Relaxed structures: Pm-3m ScPt3(100) on F-43m BP(100)

5 cells of ScPt3(100) on 8 of BP(100), with [02-1] along [001]; the film is strained by +1.9% and +1.9% in the plane and −1.8% along its normal. The learned potential PET-MAD placed the film on the substrate, for up to three pairs of terminations. DFT then relaxed up to 6 Å on each side of the interface, with the rest of the substrate held and the rest of the film rigid, and the same atoms of each slab alone.

The interface (80 B, 80 P, 45 Pt and 15 Sc atoms), relaxed in r2SCAN+rVV10:
220
Lattice="6.4021 6.4021 0 -6.4021 6.4021 0 0 0 46.08" pbc="T T F"
B 3.195 3.197 6.65
B -0.006 6.398 6.65
B 6.396 6.398 6.65
B 3.195 9.599 6.65
P -0.001 1.741 6.925
P 0.002 4.653 6.928
P -3.202 4.942 6.925
P 3.2 4.942 6.925
P -3.199 7.854 6.928
P 3.203 7.854 6.928
P -0.001 8.143 6.925
P 0.002 11.055 6.928
B -1.598 1.602 8.124
B 1.6 1.599 8.121
B -4.799 4.803 8.124
B -1.601 4.8 8.121
B 1.603 4.803 8.124
B 4.801 4.8 8.121
B -1.598 8.004 8.124
B 1.6 8.001 8.121
P -1.596 3.201 9.267
P 1.599 3.201 9.265
P -4.797 6.402 9.267
P -1.602 6.402 9.265
P 1.605 6.402 9.267
P 4.8 6.402 9.265
P -1.596 9.603 9.267
P 1.599 9.603 9.265
B 0 0 10.391
B -3.201 3.201 10.391
B 0.001 3.202 10.391
B 3.201 3.201 10.391
B -3.2 6.403 10.391
B 0 6.402 10.391
B 3.202 6.403 10.391
B 0.001 9.604 10.391
P 0 1.601 11.522
P -3.201 4.802 11.522
P 0 4.802 11.522
P 3.201 4.802 11.522
P -3.201 8.003 11.522
P 0 8.003 11.522
P 3.201 8.003 11.522
P 0 11.204 11.522
B -1.601 1.601 12.654
B 1.6 1.601 12.654
B -4.802 4.802 12.654
B -1.6 4.802 12.654
B 1.601 4.802 12.654
B 4.802 4.802 12.654
B -1.601 8.003 12.654
B 1.601 8.003 12.654
P -1.601 3.201 13.785
P 1.6 3.201 13.785
P -4.802 6.402 13.785
P -1.601 6.402 13.785
P 1.6 6.402 13.785
P 4.802 6.402 13.785
P -1.601 9.603 13.785
P 1.601 9.603 13.785
B 0 0 14.917
B -3.201 3.201 14.917
B 0 3.201 14.917
B 3.201 3.201 14.917
B -3.201 6.402 14.917
B 0 6.402 14.917
B 3.201 6.402 14.917
B 0 9.603 14.917
P 0 1.601 16.049
P -3.201 4.802 16.049
P 0 4.802 16.049
P 3.201 4.802 16.049
P -3.201 8.003 16.049
P 0 8.003 16.049
P 3.201 8.003 16.049
P 0 11.204 16.049
B -1.601 1.601 17.181
B 1.601 1.601 17.181
B -4.802 4.802 17.181
B -1.6 4.802 17.181
B 1.601 4.802 17.181
B 4.802 4.802 17.181
B -1.601 8.003 17.181
B 1.601 8.003 17.181
P -1.601 3.201 18.312
P 1.6 3.201 18.312
P -4.802 6.402 18.312
P -1.601 6.402 18.312
P 1.6 6.402 18.312
P 4.802 6.402 18.312
P -1.601 9.603 18.312
P 1.601 9.603 18.312
B 0 0 19.444
B -3.201 3.201 19.444
B 0 3.201 19.444
B 3.201 3.201 19.444
B -3.201 6.402 19.444
B 0 6.402 19.444
B 3.201 6.402 19.444
B 0 9.603 19.444
P 0 1.601 20.576
P -3.201 4.802 20.576
P 0 4.802 20.576
P 3.201 4.802 20.576
P -3.201 8.003 20.576
P 0 8.003 20.576
P 3.201 8.003 20.576
P 0 11.204 20.576
B -1.601 1.601 21.708
B 1.6 1.601 21.708
B -4.802 4.802 21.708
B -1.6 4.802 21.708
B 1.601 4.802 21.708
B 4.802 4.802 21.708
B -1.601 8.003 21.708
B 1.601 8.003 21.708
P -1.601 3.204 22.835
P 1.604 3.206 22.847
P -4.808 6.407 22.837
P -1.598 6.413 22.838
P 1.602 6.388 22.84
P 4.81 6.394 22.839
P -1.605 9.602 22.848
P 1.6 9.604 22.838
B -3.199 3.205 23.969
B -0.005 3.209 23.964
B 3.198 3.205 24
B -6.399 6.401 23.983
B -3.207 6.433 23.956
B 0.002 6.404 23.976
B 3.211 6.366 23.963
B 0 9.598 23.97
P -0.01 1.621 25.1
P -3.205 4.849 25.074
P -0.019 4.798 25.107
P -3.226 8.006 25.134
P 0.015 8.01 25.109
P 3.214 7.962 25.058
P 0.015 11.185 25.111
P 3.229 4.793 25.162
B -4.787 4.816 26.227
B -1.628 4.815 26.242
B 1.577 4.825 26.233
B -1.609 7.984 26.22
B 1.647 8.014 26.221
B 4.789 7.978 26.208
B 1.55 1.605 26.279
B -1.528 11.18 26.318
P -1.965 3.162 27.303
P 1.982 9.641 27.337
P 1.436 3.258 27.367
P -4.892 6.398 27.404
P -1.615 6.41 27.381
P 1.597 6.429 27.356
P 4.867 6.412 27.412
P -1.35 9.504 27.379
B -3.263 6.406 28.326
B 3.222 6.452 28.33
B -0.169 3.358 28.358
B 0.116 8.901 28.545
Pt 0.018 6.803 29.021
Pt -0.012 0.021 29.178
Pt 1.378 10.238 29.544
Pt -1.514 2.571 29.617
Pt 1.28 3.779 29.699
Pt -1.561 9.216 29.708
Pt -2.535 5.192 29.821
Pt -3.806 7.714 29.839
Pt 2.468 7.71 29.825
Pt 3.627 5.195 29.89
Pt -0.619 4.495 31.632
Pt -4.653 5.741 31.558
Pt 4.492 7.15 31.612
Pt 0.46 8.39 31.613
Sc 0.538 1.915 31.654
Sc 1.759 5.836 31.693
Sc -1.96 7.082 31.688
Sc 3.105 9.669 31.717
Sc -0.686 10.987 31.671
Pt 3.112 3.244 31.773
Pt -1.368 2.61 33.606
Pt 1.198 3.87 33.628
Pt -2.638 5.169 33.568
Pt 3.772 5.212 33.586
Pt -0.093 6.451 33.611
Pt 6.329 6.45 33.593
Pt -3.937 7.687 33.588
Pt 2.469 7.735 33.576
Pt -1.359 9.027 33.622
Pt 1.2 10.292 33.594
Sc 0.553 1.968 35.531
Pt 3.119 3.249 35.532
Pt -0.722 4.53 35.532
Pt -4.563 5.81 35.532
Sc 1.834 5.809 35.531
Sc -2.008 7.09 35.531
Pt 4.4 7.091 35.532
Pt 0.558 8.371 35.532
Sc 3.114 9.65 35.531
Sc -0.727 10.931 35.531
Pt -1.365 2.611 37.496
Pt 1.197 3.888 37.496
Pt -2.644 5.169 37.496
Pt 3.757 5.172 37.496
Pt 6.319 6.449 37.496
Pt -0.084 6.452 37.496
Pt -3.926 7.733 37.496
Pt 2.478 7.73 37.496
Pt -1.364 9.01 37.496
Pt 1.196 10.294 37.496
Sc 0.553 1.968 39.444
Pt 3.117 3.249 39.392
Pt -0.724 4.53 39.392
Pt -4.566 5.81 39.392
Sc 1.833 5.809 39.444
Sc -2.008 7.09 39.444
Pt 4.397 7.091 39.392
Pt 0.556 8.371 39.392
Sc 3.114 9.651 39.444
Sc -0.728 10.931 39.444

The strained slab of Pm-3m ScPt3(100) alone (45 Pt and 15 Sc atoms), relaxed in r2SCAN+rVV10:
60
Lattice="6.4021 6.4021 0 -6.4021 6.4021 0 0 0 23.04" pbc="T T F"
Pt -1.353 2.631 6.711
Pt 1.207 3.912 6.711
Pt -2.634 5.192 6.711
Pt 3.768 5.192 6.711
Pt -0.073 6.472 6.711
Pt 6.329 6.472 6.711
Pt -3.914 7.753 6.711
Pt 2.488 7.753 6.711
Pt -1.353 9.033 6.711
Pt 1.208 10.314 6.711
Sc 0.567 1.991 8.505
Sc 1.848 5.832 8.504
Sc -1.994 7.113 8.504
Sc 3.128 9.673 8.504
Sc -0.714 10.953 8.504
Pt 3.128 3.271 8.566
Pt -0.713 4.552 8.566
Pt -4.554 5.832 8.566
Pt 4.409 7.113 8.566
Pt 0.567 8.393 8.566
Pt -1.353 2.632 10.492
Pt 1.208 3.911 10.492
Pt -2.633 5.192 10.493
Pt 3.768 5.192 10.492
Pt -0.073 6.473 10.492
Pt 6.33 6.472 10.493
Pt -3.914 7.753 10.492
Pt 2.489 7.752 10.493
Pt -1.353 9.033 10.493
Pt 1.207 10.314 10.492
Sc 0.565 1.99 12.418
Pt 3.131 3.272 12.419
Pt -0.71 4.552 12.419
Pt -4.552 5.833 12.419
Sc 1.845 5.832 12.418
Sc -1.996 7.112 12.418
Pt 4.411 7.113 12.419
Pt 0.57 8.393 12.419
Sc 3.126 9.673 12.418
Sc -0.716 10.953 12.418
Pt -1.353 2.634 14.383
Pt 1.209 3.911 14.383
Pt -2.632 5.191 14.383
Pt 3.768 5.194 14.383
Pt -0.073 6.475 14.383
Pt 6.33 6.472 14.383
Pt -3.914 7.755 14.383
Pt 2.489 7.752 14.383
Pt -1.352 9.032 14.383
Pt 1.208 10.316 14.383
Sc 0.564 1.991 16.331
Pt 3.128 3.272 16.279
Pt -0.713 4.552 16.279
Pt -4.554 5.833 16.279
Sc 1.845 5.832 16.331
Sc -1.997 7.112 16.331
Pt 4.409 7.113 16.279
Pt 0.568 8.393 16.279
Sc 3.125 9.673 16.331
Sc -0.716 10.954 16.331

The interface (80 B, 80 P, 45 Pt and 15 Sc atoms), relaxed in r2SCAN+rVV10:
220
Lattice="6.4021 6.4021 0 -6.4021 6.4021 0 0 0 48" pbc="T T F"
P 0.001 4.794 7.027
P -3.2 7.995 7.027
P 3.202 7.995 7.027
P 0.001 11.196 7.027
B -1.128 4.801 8.496
B 1.129 4.803 8.5
B -4.329 8.002 8.496
B -2.072 8.004 8.5
B 2.073 8.002 8.496
B 4.33 8.004 8.5
B -1.128 11.203 8.496
B 1.129 11.205 8.5
P -1.6 3.201 9.476
P 1.602 3.201 9.474
P -4.801 6.402 9.476
P -1.599 6.402 9.474
P 1.602 6.402 9.476
P 4.803 6.402 9.474
P -1.599 9.603 9.476
P 1.602 9.603 9.474
B 0.001 0.044 10.63
B -3.2 3.245 10.63
B 0.001 3.156 10.631
B 3.202 3.245 10.63
B -3.2 6.357 10.631
B 0.001 6.446 10.63
B 3.202 6.357 10.631
B 0.001 9.558 10.631
P 0.001 4.801 11.742
P -3.2 8.002 11.742
P 3.202 8.002 11.742
P 0.001 11.203 11.742
P 0 1.599 11.781
P -3.201 4.801 11.781
P 3.201 4.801 11.781
P 0 8.002 11.781
B -1.601 1.601 12.893
B 1.6 1.601 12.893
B -4.802 4.802 12.893
B -1.6 4.802 12.893
B 1.601 4.802 12.893
B 4.802 4.802 12.893
B -1.601 8.003 12.893
B 1.601 8.003 12.893
P -1.601 3.201 14.025
P 1.6 3.201 14.025
P -4.802 6.402 14.025
P -1.601 6.402 14.025
P 1.6 6.402 14.025
P 4.802 6.402 14.025
P -1.601 9.603 14.025
P 1.601 9.603 14.025
B 0 0 15.156
B -3.201 3.201 15.156
B 0 3.201 15.156
B 3.201 3.201 15.156
B -3.201 6.402 15.156
B 0 6.402 15.156
B 3.201 6.402 15.156
B 0 9.603 15.156
P 0 1.601 16.288
P -3.201 4.802 16.288
P 0 4.802 16.288
P 3.201 4.802 16.288
P -3.201 8.003 16.288
P 0 8.003 16.288
P 3.201 8.003 16.288
P 0 11.204 16.288
B -1.601 1.601 17.42
B 1.601 1.601 17.42
B -4.802 4.802 17.42
B -1.6 4.802 17.42
B 1.601 4.802 17.42
B 4.802 4.802 17.42
B -1.601 8.003 17.42
B 1.601 8.003 17.42
P -1.601 3.201 18.552
P 1.6 3.201 18.552
P -4.802 6.402 18.552
P -1.601 6.402 18.552
P 1.6 6.402 18.552
P 4.802 6.402 18.552
P -1.601 9.603 18.552
P 1.601 9.603 18.552
B 0 0 19.683
B -3.201 3.201 19.683
B 0 3.201 19.683
B 3.201 3.201 19.683
B -3.201 6.402 19.683
B 0 6.402 19.683
B 3.201 6.402 19.683
B 0 9.603 19.683
P 0 1.601 20.815
P -3.201 4.802 20.815
P 0 4.802 20.815
P 3.201 4.802 20.815
P -3.201 8.003 20.815
P 0 8.003 20.815
P 3.201 8.003 20.815
P 0 11.204 20.815
B -1.601 1.601 21.947
B 1.6 1.601 21.947
B -4.802 4.802 21.947
B -1.6 4.802 21.947
B 1.601 4.802 21.947
B 4.802 4.802 21.947
B -1.601 8.003 21.947
B 1.601 8.003 21.947
P -1.601 3.201 23.079
P 1.6 3.201 23.079
P -4.802 6.402 23.079
P -1.601 6.402 23.079
P 1.6 6.402 23.079
P 4.802 6.402 23.079
P -1.601 9.603 23.079
P 1.601 9.603 23.079
B -3.197 3.219 24.213
B -0.006 3.208 24.215
B 3.206 3.216 24.215
B -3.191 6.383 24.204
B -0.007 6.399 24.209
B 3.212 6.383 24.199
B 6.398 6.398 24.21
B -0.008 9.614 24.215
P -0.003 1.595 25.324
P -3.185 7.989 25.287
P -0.012 8.002 25.32
P 3.218 7.991 25.276
P -3.19 4.812 25.407
P -0.012 4.811 25.371
P 3.214 4.814 25.401
P -0.006 11.213 25.379
B -4.761 7.98 26.378
B -1.63 8.001 26.441
B 1.636 7.989 26.354
B 4.773 7.999 26.426
B 1.575 4.823 26.509
B 1.578 11.221 26.53
B -1.571 4.816 26.584
B -1.57 11.223 26.585
P 1.633 3.14 27.522
P 1.643 9.524 27.525
P -1.571 3.124 27.646
P -4.847 6.483 27.646
P 1.543 6.493 27.602
P -1.619 6.488 27.704
P 4.784 6.498 27.696
P -1.574 9.541 27.658
B 0.076 2.521 28.487
B 0.073 8.924 28.501
B -0.011 0.666 28.699
B 3.115 6.546 28.731
B -0.004 7.063 28.688
B -3.198 9.543 28.741
B 3.224 9.486 28.741
B -3.263 6.506 28.775
P 2.91 4.843 29.618
P -3.418 4.748 29.68
P 0.764 8.818 30.248
P 0.731 2.333 30.257
Pt 2.944 8.014 30.333
Pt -3.407 8.073 30.324
Pt -0.075 0.389 31.003
Pt 0.057 6.809 30.984
Pt -1.266 3.1 31.25
Pt 1.336 4.34 31.234
Pt 1.254 10.902 31.175
Pt -1.214 9.484 31.304
Pt -2.346 5.687 31.38
Pt 3.96 5.484 31.463
Pt 1.956 6.34 33.122
Pt 0.687 2.463 33.177
Pt -3.185 3.747 33.151
Sc -4.411 6.376 33.181
Pt -1.85 7.603 33.193
Sc 4.517 7.651 33.167
Sc 0.719 8.84 33.19
Pt -0.491 11.467 33.219
Sc 3.226 3.678 33.272
Sc -0.57 4.998 33.274
Pt 0.054 0.558 35.12
Pt -1.245 3.102 35.135
Pt 1.343 4.395 35.147
Pt -2.507 5.679 35.13
Pt 3.897 5.681 35.099
Pt 0.076 6.958 35.122
Pt -3.788 8.221 35.133
Pt 2.623 8.229 35.105
Pt -1.203 9.523 35.135
Pt 1.359 10.788 35.122
Pt 0.702 2.474 37.062
Pt -3.139 3.755 37.062
Sc 3.258 3.754 37.061
Sc -0.583 5.034 37.061
Sc -4.425 6.314 37.061
Pt 1.983 6.316 37.062
Pt -1.859 7.596 37.062
Sc 4.538 7.595 37.061
Sc 0.697 8.875 37.061
Pt -0.578 11.437 37.062
Pt 0.059 0.556 39.026
Pt -1.22 3.113 39.026
Pt 1.34 4.397 39.026
Pt -2.502 5.677 39.026
Pt 3.902 5.674 39.026
Pt 0.06 6.955 39.026
Pt -3.781 8.235 39.026
Pt 2.62 8.238 39.026
Pt -1.221 9.519 39.026
Pt 1.341 10.796 39.026
Pt 0.7 2.474 40.922
Pt -3.142 3.755 40.922
Pt 1.98 6.316 40.922
Pt -1.861 7.596 40.922
Pt -0.581 11.437 40.922
Sc 3.257 3.754 40.974
Sc -0.584 5.034 40.974
Sc -4.425 6.315 40.974
Sc 4.538 7.595 40.974
Sc 0.696 8.876 40.974

The interface (80 B, 80 P, 45 Pt and 15 Sc atoms), relaxed in r2SCAN+rVV10:
220
Lattice="6.4021 6.4021 0 -6.4021 6.4021 0 0 0 46.08" pbc="T T F"
B 3.195 3.197 6.668
B -0.006 6.398 6.668
B 6.396 6.398 6.668
B 3.195 9.599 6.668
P -0.001 1.741 6.943
P 0.002 4.653 6.945
P -3.202 4.942 6.943
P 3.2 4.942 6.943
P -3.199 7.854 6.945
P 3.203 7.854 6.945
P -0.001 8.143 6.943
P 0.002 11.055 6.945
B -1.598 1.602 8.141
B 1.6 1.599 8.139
B -4.799 4.803 8.141
B -1.601 4.8 8.139
B 1.603 4.803 8.141
B 4.801 4.8 8.139
B -1.598 8.004 8.141
B 1.6 8.001 8.139
P -1.596 3.201 9.284
P 1.599 3.201 9.283
P -4.797 6.402 9.284
P -1.602 6.402 9.283
P 1.605 6.402 9.284
P 4.8 6.402 9.283
P -1.596 9.603 9.284
P 1.599 9.603 9.283
B 0 0 10.408
B -3.201 3.201 10.408
B 0.001 3.202 10.409
B 3.201 3.201 10.408
B -3.2 6.403 10.409
B 0 6.402 10.408
B 3.202 6.403 10.409
B 0.001 9.604 10.409
P 0 1.601 11.54
P -3.201 4.802 11.54
P 0 4.802 11.54
P 3.201 4.802 11.54
P -3.201 8.003 11.54
P 0 8.003 11.54
P 3.201 8.003 11.54
P 0 11.204 11.54
B -1.601 1.601 12.671
B 1.6 1.601 12.671
B -4.802 4.802 12.671
B -1.6 4.802 12.671
B 1.601 4.802 12.671
B 4.802 4.802 12.671
B -1.601 8.003 12.671
B 1.601 8.003 12.671
P -1.601 3.201 13.803
P 1.6 3.201 13.803
P -4.802 6.402 13.803
P -1.601 6.402 13.803
P 1.6 6.402 13.803
P 4.802 6.402 13.803
P -1.601 9.603 13.803
P 1.601 9.603 13.803
B 0 0 14.935
B -3.201 3.201 14.935
B 0 3.201 14.935
B 3.201 3.201 14.935
B -3.201 6.402 14.935
B 0 6.402 14.935
B 3.201 6.402 14.935
B 0 9.603 14.935
P 0 1.601 16.067
P -3.201 4.802 16.067
P 0 4.802 16.067
P 3.201 4.802 16.067
P -3.201 8.003 16.067
P 0 8.003 16.067
P 3.201 8.003 16.067
P 0 11.204 16.067
B -1.601 1.601 17.198
B 1.601 1.601 17.198
B -4.802 4.802 17.198
B -1.6 4.802 17.198
B 1.601 4.802 17.198
B 4.802 4.802 17.198
B -1.601 8.003 17.198
B 1.601 8.003 17.198
P -1.601 3.201 18.33
P 1.6 3.201 18.33
P -4.802 6.402 18.33
P -1.601 6.402 18.33
P 1.6 6.402 18.33
P 4.802 6.402 18.33
P -1.601 9.603 18.33
P 1.601 9.603 18.33
B 0 0 19.462
B -3.201 3.201 19.462
B 0 3.201 19.462
B 3.201 3.201 19.462
B -3.201 6.402 19.462
B 0 6.402 19.462
B 3.201 6.402 19.462
B 0 9.603 19.462
P 0 1.601 20.593
P -3.201 4.802 20.593
P 0 4.802 20.593
P 3.201 4.802 20.593
P -3.201 8.003 20.593
P 0 8.003 20.593
P 3.201 8.003 20.593
P 0 11.204 20.593
B -1.601 1.601 21.725
B 1.6 1.601 21.725
B -4.802 4.802 21.725
B -1.6 4.802 21.725
B 1.601 4.802 21.725
B 4.802 4.802 21.725
B -1.601 8.003 21.725
B 1.601 8.003 21.725
P -1.606 3.204 22.86
P 1.598 3.202 22.862
P -4.798 6.404 22.852
P -1.591 6.409 22.858
P 1.59 6.395 22.858
P 4.796 6.4 22.852
P -1.6 9.602 22.862
P 1.605 9.601 22.86
B -0.001 0 23.972
B -3.202 3.202 24.007
B -0.01 3.217 23.993
B 3.2 3.201 23.997
B -3.187 6.413 23.977
B -0.001 6.402 24.016
B 3.185 6.391 23.977
B 0.008 9.588 23.992
P -0.02 1.611 25.09
P -3.177 4.833 25.12
P 3.189 4.808 25.126
P -3.193 7.996 25.126
P 3.174 7.971 25.12
P 0.018 11.193 25.09
P -0.016 4.807 25.167
P 0.014 7.997 25.166
B 1.575 1.624 26.202
B -4.769 4.865 26.201
B 4.766 7.94 26.2
B -1.578 11.18 26.201
B -1.619 4.811 26.332
B 1.583 4.816 26.295
B -1.585 7.987 26.292
B 1.616 7.994 26.332
P -4.875 6.448 27.33
P 4.87 6.356 27.328
P -1.712 3.101 27.379
P 1.647 3.192 27.385
P -1.652 9.611 27.381
P 1.707 9.703 27.38
P -1.562 6.395 27.553
P 1.558 6.41 27.553
B -0.055 2.976 28.184
B 0.049 9.829 28.183
B 3.293 5.98 28.275
B -3.296 6.827 28.275
Pt -0.003 6.403 29.392
Sc 6.395 6.401 29.573
Pt -1.171 2.617 29.796
Pt 1.161 10.188 29.797
Sc 1.455 3.842 29.9
Sc -2.574 5.037 29.878
Sc 2.564 7.767 29.878
Sc -1.468 8.967 29.897
Pt 3.812 5.196 30.008
Pt -3.824 7.609 30.006
Pt 0.613 1.92 31.744
Pt -0.622 4.509 31.724
Pt -4.513 5.696 31.749
Pt 1.842 5.83 31.728
Pt -1.855 6.977 31.727
Pt 4.502 7.11 31.75
Pt 0.61 8.296 31.724
Pt 3.195 9.604 31.728
Pt -0.624 10.885 31.744
Pt 3.195 3.202 31.835
Pt -1.296 2.575 33.719
Sc 1.262 3.838 33.724
Sc -2.568 5.121 33.714
Pt 3.842 5.149 33.697
Pt -0.007 6.403 33.716
Sc 6.396 6.403 33.719
Pt -3.854 7.657 33.697
Sc 2.556 7.685 33.714
Sc -1.274 8.968 33.724
Pt 1.283 10.231 33.719
Pt 0.634 1.922 35.638
Pt 3.195 3.202 35.638
Pt -0.647 4.482 35.638
Pt -4.488 5.763 35.638
Pt 1.914 5.763 35.638
Pt -1.927 7.043 35.638
Pt 4.475 7.043 35.638
Pt 0.634 8.323 35.638
Pt 3.195 9.604 35.638
Pt -0.647 10.885 35.638
Sc -0.003 0.002 37.63
Pt -1.288 2.561 37.564
Sc 1.278 3.843 37.63
Sc -2.564 5.124 37.63
Pt 3.834 5.122 37.564
Pt -0.007 6.403 37.564
Pt -3.848 7.683 37.564
Sc 2.558 7.685 37.63
Sc -1.283 8.965 37.63
Pt 1.273 10.244 37.564
Pt 0.634 1.923 39.43
Pt 3.196 3.202 39.431
Pt -0.646 4.482 39.431
Pt -4.487 5.763 39.431
Pt 1.914 5.765 39.43
Pt -1.927 7.045 39.43
Pt 4.476 7.043 39.431
Pt 0.635 8.324 39.431
Pt 3.195 9.606 39.43
Pt -0.646 10.886 39.43

The strained slab of Pm-3m ScPt3(100) alone (45 Pt and 15 Sc atoms), relaxed in r2SCAN+rVV10:
60
Lattice="6.4021 6.4021 0 -6.4021 6.4021 0 0 0 23.04" pbc="T T F"
Pt -1.29 2.563 6.795
Sc 1.27 3.842 6.766
Sc -2.571 5.122 6.766
Pt 3.832 5.123 6.795
Pt -0.009 6.404 6.795
Sc 6.392 6.403 6.766
Pt -3.851 7.684 6.795
Sc 2.55 7.683 6.766
Sc -1.291 8.964 6.766
Pt 1.271 10.245 6.795
Pt 0.631 1.922 8.662
Pt 3.191 3.202 8.662
Pt -0.65 4.483 8.662
Pt -4.491 5.763 8.662
Pt 1.911 5.763 8.662
Pt -1.93 7.044 8.662
Pt 4.472 7.044 8.662
Pt 0.63 8.324 8.662
Pt 3.191 9.604 8.662
Pt -0.65 10.885 8.662
Pt -1.29 2.562 10.606
Sc 1.271 3.842 10.609
Sc -2.571 5.123 10.609
Pt 3.832 5.123 10.606
Pt -0.01 6.403 10.606
Sc 6.392 6.403 10.609
Pt -3.851 7.684 10.606
Sc 2.551 7.684 10.609
Sc -1.29 8.964 10.609
Pt 1.271 10.245 10.606
Pt 0.63 1.922 12.535
Pt 3.191 3.202 12.535
Pt -0.65 4.482 12.535
Pt -4.491 5.763 12.535
Pt 1.911 5.763 12.535
Pt -1.931 7.044 12.535
Pt 4.471 7.043 12.535
Pt 0.63 8.324 12.535
Pt 3.191 9.604 12.535
Pt -0.65 10.885 12.535
Pt -1.291 2.562 14.461
Sc 1.274 3.844 14.527
Sc -2.567 5.124 14.527
Pt 3.831 5.123 14.461
Pt -0.011 6.403 14.461
Sc 6.396 6.405 14.527
Pt -3.852 7.683 14.461
Sc 2.554 7.685 14.527
Sc -1.287 8.965 14.527
Pt 1.27 10.244 14.461
Pt 0.63 1.924 16.327
Pt 3.192 3.202 16.327
Pt -0.649 4.483 16.327
Pt -4.49 5.763 16.327
Pt 1.911 5.765 16.327
Pt -1.93 7.045 16.327
Pt 4.472 7.044 16.327
Pt 0.631 8.324 16.327
Pt 3.191 9.606 16.327
Pt -0.65 10.887 16.327
